Relaxed structures from a DFT study of a free-standing 0.62 nm thick (111) film of NiSi2 (Fm-3m); 6 atomic layers, both faces Si-terminated and cut 0.78 Å above the next Ni layer, with 8 O atoms/nm² adsorbed in an ordered layer on the top face

They can include metastable forms, forms that only their symmetry keeps from distorting, and reference structures, such as a clean host or a free molecule. Many lattices were held, and may come from another functional.

A film (2 Ni, 1 O and 4 Si atoms), relaxed in PBEsol:
7
Lattice="3.8064 0 0 1.9032 3.2965 0 0 0 19.7" pbc="T T F"
Si 3.784 0.094 7.558
Ni 3.77 2.284 8.246
Si 1.868 1.186 8.995
Si 3.826 2.319 10.525
Ni 1.992 1.261 11.337
Si 3.824 0.121 12.12
O 1.113 0.751 13.115

A film (2 Ni, 1 O and 4 Si atoms), relaxed in PBEsol:
7
Lattice="3.8064 0 0 1.9032 3.2965 0 0 0 19.7" pbc="T T F"
Si 0.209 0.027 7.457
Ni 4.016 2.24 8.144
Si 2.112 1.14 8.893
Si 4.016 2.173 10.423
Ni 2.112 0.995 11.234
Si 2.112 3.275 12.016
O 2.112 2.011 13.011

A film (2 Ni, 1 O and 4 Si atoms), relaxed in r2SCAN:
7
Lattice="3.8064 0 0 1.9032 3.2965 0 0 0 19.7" pbc="T T F"
Si 0.209 0.028 7.469
Ni 4.016 2.232 8.157
Si 2.112 1.13 8.885
Si 4.016 2.178 10.428
Ni 2.112 1.001 11.234
Si 2.112 3.261 11.994
O 2.112 2.032 13.009
